Relaxed surfaces of TaVO5 (Pnma)

Miller indices refer to the conventional cell with roughly a = 11.9 Å, b = 5.5 Å, c = 6.9 Å. A slab's termination, or an adsorbate's site, needn't be the most stable one. Unless it was free, the lattice is the bulk crystal's, which may come from another functional.

A (100) slab with H added as an adsorbate (HO20Ta4V4, net moment 1 μB), relaxed in r2SCAN with the first 22 atoms held:
29
Lattice="5.5497 0 0 0 6.9737 0 0 0 27.876" pbc="T T F"
O 1.387 0.071 6.348
V 1.387 6.62 7.86
O 2.833 5.679 8.216
O 5.491 5.679 8.216
O 1.387 1.091 8.895
Ta 4.162 4.798 9.293
O 2.821 3.426 9.599
O 5.504 3.426 9.599
Ta 1.387 2.4 10.268
O 4.162 5.786 10.856
O 2.779 1.226 11.317
O 5.545 1.226 11.317
V 4.162 0.381 11.74
O 1.387 3.515 11.984
O 4.162 0.028 13.392
V 1.387 3.867 13.636
O 0.004 4.713 14.058
O 2.771 4.713 14.058
O 1.387 2.299 14.52
Ta 4.162 5.887 15.108
O 0.046 6.913 15.777
O 2.729 6.913 15.777
Ta 1.386 1.308 16.074
O 4.178 4.566 16.48
O 0.054 2.187 17.182
O 2.693 2.22 17.155
V 4.162 3.126 17.52
O 4.066 3.615 19.224
H 3.378 4.233 19.502

A (100) slab with H added as an adsorbate (HO20Ta4V4, net moment 1 μB), relaxed in HSE06+D4 with the first 22 atoms held:
29
Lattice="5.5497 0 0 0 6.9737 0 0 0 27.876" pbc="T T F"
O 1.387 0.071 6.348
V 1.387 6.62 7.86
O 2.833 5.679 8.216
O 5.491 5.679 8.216
O 1.387 1.091 8.895
Ta 4.162 4.798 9.293
O 2.821 3.426 9.599
O 5.504 3.426 9.599
Ta 1.387 2.4 10.268
O 4.162 5.786 10.856
O 2.779 1.226 11.317
O 5.545 1.226 11.317
V 4.162 0.381 11.74
O 1.387 3.515 11.984
O 4.162 0.028 13.392
V 1.387 3.867 13.636
O 0.004 4.713 14.058
O 2.771 4.713 14.058
O 1.387 2.299 14.52
Ta 4.162 5.887 15.108
O 0.046 6.913 15.777
O 2.729 6.913 15.777
Ta 1.387 1.306 16.069
O 4.169 4.574 16.459
O 0.036 2.19 17.14
O 2.686 2.195 17.153
V 4.154 3.126 17.5
O 4.046 3.659 19.179
H 3.275 4.14 19.493
